Relaxed structures: P6/mmm LaCu2(0001) on Pm-3m ScPd3(111)

7 cells of LaCu2(0001) on 4 of ScPd3(111), with [1-540] along [10-1]; the film is strained by −1.0% and −1.0% in the plane and +1.8% along its normal. The learned potential PET-MAD placed the film on the substrate, for up to three pairs of terminations. DFT then relaxed up to 6 Å on each side of the interface, with the rest of the substrate held and the rest of the film rigid, and the same atoms of each slab alone.

The interface (42 Cu, 21 La, 72 Pd and 24 Sc atoms), relaxed in r2SCAN+rVV10:
159
Lattice="11.2168 0 0 -5.6084 9.714 0 0 0 35.84" pbc="T T F"
Pd -0.003 1.642 6.505
Pd 5.605 1.642 6.505
Pd -1.388 4.039 6.505
Pd 1.379 4.04 6.507
Pd 4.22 4.039 6.505
Pd 6.987 4.04 6.507
Pd -2.807 6.499 6.505
Pd 2.801 6.499 6.505
Pd -4.192 8.896 6.505
Pd -1.425 8.897 6.507
Pd 1.416 8.896 6.505
Pd 4.183 8.897 6.507
Sc 2.801 1.623 6.58
Sc 8.409 1.623 6.58
Sc -0.003 6.481 6.58
Sc 5.605 6.481 6.58
Sc -0.006 3.239 8.739
Sc 5.603 3.239 8.739
Sc -2.81 8.096 8.739
Sc 2.798 8.096 8.739
Pd 1.398 0.812 8.768
Pd 4.206 0.811 8.768
Pd 7.007 0.812 8.768
Pd 9.815 0.811 8.768
Pd 2.8 3.243 8.768
Pd 8.409 3.243 8.768
Pd -1.406 5.669 8.768
Pd 1.402 5.668 8.768
Pd 4.202 5.669 8.768
Pd 7.011 5.668 8.768
Pd -0.004 8.1 8.768
Pd 5.605 8.1 8.768
Sc 0 0 11.045
Pd 2.804 0 11.045
Sc 5.608 0 11.045
Pd 8.413 0 11.045
Pd -1.402 2.429 11.045
Pd 1.402 2.429 11.045
Pd 4.206 2.429 11.045
Pd 7.011 2.429 11.045
Sc -2.804 4.857 11.045
Pd 0 4.857 11.045
Sc 2.804 4.857 11.045
Pd 5.608 4.857 11.045
Pd -4.206 7.285 11.045
Pd -1.402 7.285 11.045
Pd 1.402 7.285 11.045
Pd 4.206 7.285 11.045
Pd 0 1.619 13.335
Sc 2.804 1.619 13.335
Pd 5.608 1.619 13.335
Sc 8.413 1.619 13.335
Pd -1.402 4.048 13.335
Pd 1.402 4.048 13.335
Pd 4.206 4.048 13.335
Pd 7.011 4.048 13.335
Pd -2.804 6.476 13.335
Sc 0 6.476 13.335
Pd 2.804 6.476 13.335
Sc 5.608 6.476 13.335
Pd -4.206 8.905 13.335
Pd -1.402 8.905 13.335
Pd 1.402 8.905 13.335
Pd 4.206 8.905 13.335
Pd 1.395 0.819 15.6
Pd 4.211 0.826 15.624
Pd 7.003 0.82 15.613
Pd 9.822 0.815 15.594
Pd 2.818 3.234 15.619
Sc 5.606 3.219 15.609
Pd 8.414 3.215 15.621
Sc 0.014 3.256 15.647
Pd 4.214 5.688 15.593
Pd 7.014 5.686 15.602
Sc -2.82 8.102 15.591
Pd -0.006 8.09 15.619
Sc 2.81 8.085 15.581
Pd -1.369 5.65 15.653
Pd 1.376 5.667 15.653
Pd 5.615 8.088 15.662
Sc 8.371 4.809 17.691
Sc 2.829 4.89 17.7
Pd 2.802 0 17.837
Pd 8.415 0.011 17.81
Sc 11.187 0.002 17.779
Pd 5.594 4.862 17.834
Sc 0.032 9.703 17.782
Pd 1.463 2.398 17.884
Pd 9.833 2.367 17.915
Pd -1.453 7.293 17.88
Pd 1.362 7.323 17.92
Pd 4.185 2.41 18.018
Pd 7.009 2.45 18.012
Pd 4.211 7.24 17.984
Pd -4.203 7.281 18.036
Pd -0.006 4.852 18.58
Cu 3.093 8.443 19.929
Cu 1.567 0.297 20.012
Cu 8.065 1.214 19.971
Cu 0.245 2.421 19.982
Cu 2.21 3.821 19.993
Cu 4.713 3.939 20.006
Cu 6.495 5.725 20.01
Cu -2.233 5.855 19.973
Cu -0.261 7.241 19.993
Cu 5.579 8.056 20.046
Cu -1.588 9.322 19.993
Cu 5.585 1.617 20.053
Cu -1.935 3.43 20.059
Cu 1.929 6.242 20.054
La 10.323 0.634 21.897
La 7.139 3.522 21.918
La -0.009 4.823 21.91
La 4.04 6.154 21.937
La -3.222 7.69 21.917
La 0.863 9.035 21.903
La 3.206 1.975 21.973
Cu -1.63 2.998 23.849
Cu 1.585 0.201 23.879
Cu 8 1.137 23.892
Cu 5.611 1.594 23.878
Cu 0.768 2.505 23.868
Cu 4.796 3.897 23.894
Cu 2.393 4.348 23.878
Cu -2.415 5.319 23.862
Cu 6.407 5.776 23.887
Cu 1.601 6.67 23.855
Cu -0.793 7.149 23.862
Cu 5.591 8.072 23.866
Cu 3.199 8.524 23.883
Cu -1.6 9.449 23.886
La 10.409 0.667 25.817
La 3.198 2.054 25.817
La 7.204 3.442 25.817
La -0.006 4.83 25.817
La 4 6.218 25.817
La -3.211 7.605 25.817
La 0.795 8.993 25.817
Cu 1.607 0.208 27.805
Cu 8.016 1.133 27.81
Cu 5.613 1.595 27.805
Cu 0.805 2.521 27.81
Cu -1.598 2.983 27.805
Cu 4.811 3.908 27.81
Cu 2.408 4.371 27.805
Cu -2.4 5.296 27.81
Cu 6.414 5.758 27.805
Cu 1.606 6.684 27.81
Cu -0.797 7.146 27.805
Cu 5.612 8.072 27.81
Cu 3.209 8.534 27.805
Cu -1.599 9.459 27.81
La 10.419 0.668 29.474
La 3.208 2.056 29.474
La 7.214 3.443 29.474
La 0.003 4.831 29.474
La 4.009 6.219 29.474
La -3.202 7.607 29.474
La 0.804 8.994 29.474

The strained slab of P6/mmm LaCu2(0001) alone (42 Cu and 21 La atoms), relaxed in r2SCAN+rVV10:
63
Lattice="11.2168 0 0 -5.6084 9.714 0 0 0 22.4" pbc="T T F"
Cu 1.6 0.212 6.461
Cu 8.007 1.133 6.461
Cu 5.606 1.599 6.462
Cu 0.797 2.521 6.461
Cu -1.604 2.987 6.46
Cu 4.802 3.908 6.462
Cu 2.402 4.375 6.461
Cu -2.409 5.296 6.459
Cu 6.407 5.763 6.459
Cu 1.598 6.684 6.46
Cu -0.803 7.151 6.46
Cu 5.603 8.071 6.46
Cu 3.203 8.538 6.46
Cu -1.608 9.46 6.461
La 10.412 0.671 8.286
La 3.201 2.058 8.287
La 7.208 3.447 8.286
La -0.004 4.835 8.286
La 4.002 6.222 8.286
La -3.209 7.609 8.286
La 0.797 8.997 8.287
Cu 1.598 0.208 10.268
Cu 8.005 1.13 10.268
Cu 5.605 1.596 10.269
Cu 0.794 2.518 10.268
Cu -1.606 2.984 10.268
Cu 4.8 3.905 10.268
Cu 2.399 4.372 10.268
Cu -2.411 5.293 10.268
Cu 6.405 5.759 10.269
Cu 1.595 6.681 10.269
Cu -0.806 7.147 10.269
Cu 5.601 8.068 10.268
Cu 3.201 8.535 10.269
Cu -1.61 9.456 10.268
La 10.407 0.665 12.21
La 3.196 2.053 12.21
La 7.202 3.441 12.21
La -0.009 4.829 12.21
La 3.997 6.216 12.21
La -3.213 7.604 12.21
La 0.793 8.992 12.21
Cu 1.605 0.206 14.199
Cu 8.014 1.131 14.204
Cu 5.611 1.594 14.199
Cu 0.803 2.519 14.204
Cu -1.6 2.982 14.199
Cu 4.809 3.907 14.204
Cu 2.406 4.369 14.199
Cu -2.402 5.295 14.204
Cu 6.412 5.757 14.199
Cu 1.604 6.682 14.204
Cu -0.799 7.145 14.199
Cu 5.61 8.07 14.204
Cu 3.207 8.532 14.199
Cu -1.601 9.458 14.204
La 10.417 0.667 15.868
La 3.206 2.054 15.868
La 7.212 3.442 15.868
La 0.001 4.83 15.868
La 4.007 6.217 15.868
La -3.204 7.605 15.868
La 0.802 8.993 15.868

The interface (42 Cu, 21 La, 72 Pd and 24 Sc atoms), relaxed in r2SCAN+rVV10:
159
Lattice="11.2168 0 0 -5.6084 9.714 0 0 0 38.4" pbc="T T F"
Pd -0.003 1.642 7.487
Pd 5.605 1.642 7.487
Pd -1.388 4.039 7.487
Pd 1.379 4.04 7.489
Pd 4.22 4.039 7.487
Pd 6.987 4.04 7.489
Pd -2.807 6.499 7.487
Pd 2.801 6.499 7.487
Pd -4.192 8.896 7.487
Pd -1.425 8.897 7.489
Pd 1.416 8.896 7.487
Pd 4.183 8.897 7.489
Sc 2.801 1.623 7.562
Sc 8.409 1.623 7.562
Sc -0.003 6.481 7.562
Sc 5.605 6.481 7.562
Pd 1.398 0.812 9.749
Pd 4.206 0.811 9.75
Pd 7.007 0.812 9.749
Pd 9.815 0.811 9.75
Sc -0.006 3.239 9.721
Pd 2.8 3.243 9.75
Sc 5.603 3.239 9.721
Pd 8.409 3.243 9.75
Pd -1.406 5.669 9.749
Pd 1.402 5.668 9.75
Pd 4.202 5.669 9.749
Pd 7.011 5.668 9.75
Sc -2.81 8.096 9.721
Pd -0.004 8.1 9.75
Sc 2.798 8.096 9.721
Pd 5.605 8.1 9.75
Sc 0 0 12.027
Pd 2.804 0 12.027
Sc 5.608 0 12.027
Pd 8.413 0 12.027
Pd -1.402 2.429 12.027
Pd 1.402 2.429 12.027
Pd 4.206 2.429 12.027
Pd 7.011 2.429 12.027
Sc -2.804 4.857 12.027
Pd 0 4.857 12.027
Sc 2.804 4.857 12.027
Pd 5.608 4.857 12.027
Pd -4.206 7.285 12.027
Pd -1.402 7.285 12.027
Pd 1.402 7.285 12.027
Pd 4.206 7.285 12.027
Pd 0 1.619 14.317
Sc 2.804 1.619 14.317
Pd 5.608 1.619 14.317
Sc 8.413 1.619 14.317
Pd -1.402 4.048 14.317
Pd 1.402 4.048 14.317
Pd 4.206 4.048 14.317
Pd 7.011 4.048 14.317
Pd -2.804 6.476 14.317
Sc 0 6.476 14.317
Pd 2.804 6.476 14.317
Sc 5.608 6.476 14.317
Pd -4.206 8.905 14.317
Pd -1.402 8.905 14.317
Pd 1.402 8.905 14.317
Pd 4.206 8.905 14.317
Sc 5.608 3.234 16.52
Pd 1.434 0.817 16.617
Pd 4.197 0.79 16.622
Pd 7.036 0.797 16.621
Pd 9.798 0.824 16.61
Sc 0.006 3.228 16.61
Pd 2.785 3.22 16.621
Pd 8.432 3.231 16.618
Pd -1.403 5.668 16.583
Pd 1.399 5.656 16.585
Pd 4.199 5.686 16.617
Pd 7.011 5.69 16.617
Sc -2.818 8.098 16.606
Pd 0.011 8.092 16.582
Sc 2.815 8.1 16.61
Pd 5.606 8.063 16.618
Sc 11.214 0 18.582
Sc 2.805 4.854 18.685
Sc 8.408 4.859 18.687
Sc 0.014 9.709 18.691
Pd 4.227 2.442 18.875
Pd 6.986 2.438 18.883
Pd 5.612 4.829 18.86
Pd -0.008 4.883 18.898
Pd -1.382 7.281 18.869
Pd 1.38 7.261 18.882
Pd -1.371 2.441 19.048
Pd 8.422 0.052 19.067
Pd 1.45 2.394 19.089
Pd 4.192 7.297 19.083
Pd 6.969 7.26 19.093
Pd -2.806 9.685 19.089
La 3.859 1.535 21.376
La 8.049 2.445 21.352
La 0.625 4.009 21.419
La 5.117 5.61 21.37
La -2.294 7.175 21.411
La 1.9 8.13 21.405
La -5.509 9.659 21.686
Cu 6.461 0.863 23.316
Cu 5.689 3.2 23.33
Cu 3.278 3.686 23.328
Cu -1.564 4.58 23.324
Cu 7.326 5.03 23.296
Cu 2.504 5.934 23.324
Cu 0.083 6.423 23.342
Cu -0.693 8.774 23.334
Cu 8.863 0.341 23.453
Cu 1.639 1.865 23.464
Cu -0.796 2.239 23.454
Cu 6.571 7.364 23.455
Cu 4.141 7.756 23.462
Cu -3.092 9.279 23.474
La 4.111 1.365 25.314
La 8.07 2.725 25.291
La 0.87 4.133 25.311
La 4.91 5.482 25.307
La -2.288 6.892 25.311
La 1.669 8.248 25.316
La -5.522 9.662 25.408
Cu 8.906 0.414 27.264
Cu 6.502 0.876 27.26
Cu 1.695 1.802 27.264
Cu -0.709 2.263 27.26
Cu 5.701 3.189 27.264
Cu 3.297 3.651 27.26
Cu -1.51 4.577 27.264
Cu 7.303 5.039 27.26
Cu 2.496 5.965 27.264
Cu 0.092 6.426 27.26
Cu 6.502 7.352 27.264
Cu 4.098 7.814 27.26
Cu -0.709 8.74 27.264
Cu -3.112 9.202 27.26
La 4.105 1.341 29.214
La 8.111 2.728 29.214
La 0.901 4.116 29.214
La 4.907 5.504 29.214
La -2.304 6.892 29.214
La 1.702 8.279 29.214
La -5.509 9.667 29.214
Cu 8.911 0.419 31.014
Cu 6.509 0.881 31.013
Cu 1.701 1.807 31.014
Cu -0.702 2.269 31.013
Cu 5.707 3.194 31.014
Cu 3.304 3.656 31.013
Cu -1.504 4.582 31.014
Cu 7.31 5.044 31.013
Cu 2.502 5.97 31.014
Cu 0.099 6.432 31.013
Cu 6.508 7.357 31.014
Cu 4.105 7.82 31.013
Cu -0.703 8.745 31.014
Cu -3.106 9.207 31.013

The strained slab of P6/mmm LaCu2(0001) alone (42 Cu and 21 La atoms), relaxed in r2SCAN+rVV10:
63
Lattice="11.2168 0 0 -5.6084 9.714 0 0 0 22.4" pbc="T T F"
La 4.101 1.332 6.467
La 8.107 2.719 6.467
La 0.896 4.107 6.467
La 4.902 5.495 6.467
La -2.309 6.883 6.467
La 1.697 8.27 6.467
La -5.513 9.658 6.467
Cu 8.908 0.406 8.178
Cu 6.504 0.87 8.177
Cu 1.697 1.793 8.178
Cu -0.707 2.258 8.177
Cu 5.703 3.181 8.178
Cu 3.299 3.646 8.177
Cu -1.508 4.569 8.178
Cu 7.305 5.034 8.177
Cu 2.498 5.956 8.178
Cu 0.094 6.421 8.177
Cu 6.504 7.344 8.178
Cu 4.1 7.809 8.177
Cu -0.707 8.732 8.178
Cu -3.111 9.197 8.177
La 4.098 1.333 10.142
La 8.104 2.72 10.142
La 0.893 4.108 10.142
La 4.899 5.496 10.142
La -2.312 6.883 10.142
La 1.694 8.271 10.142
La -5.516 9.659 10.142
Cu 8.909 0.411 12.112
Cu 6.505 0.873 12.108
Cu 1.698 1.798 12.112
Cu -0.705 2.26 12.108
Cu 5.704 3.186 12.112
Cu 3.301 3.648 12.108
Cu -1.506 4.574 12.112
Cu 7.307 5.036 12.108
Cu 2.5 5.962 12.112
Cu 0.096 6.423 12.108
Cu 6.506 7.349 12.112
Cu 4.102 7.811 12.108
Cu -0.705 8.737 12.112
Cu -3.109 9.199 12.108
La 4.109 1.337 14.063
La 8.115 2.725 14.063
La 0.904 4.113 14.063
La 4.91 5.501 14.063
La -2.301 6.888 14.063
La 1.705 8.276 14.063
La -5.505 9.664 14.063
Cu 8.915 0.416 15.862
Cu 6.512 0.878 15.862
Cu 1.704 1.803 15.862
Cu -0.699 2.266 15.862
Cu 5.71 3.191 15.862
Cu 3.307 3.653 15.862
Cu -1.501 4.579 15.862
Cu 7.313 5.041 15.862
Cu 2.505 5.967 15.862
Cu 0.102 6.429 15.862
Cu 6.511 7.354 15.862
Cu 4.109 7.816 15.862
Cu -0.7 8.742 15.862
Cu -3.102 9.204 15.862
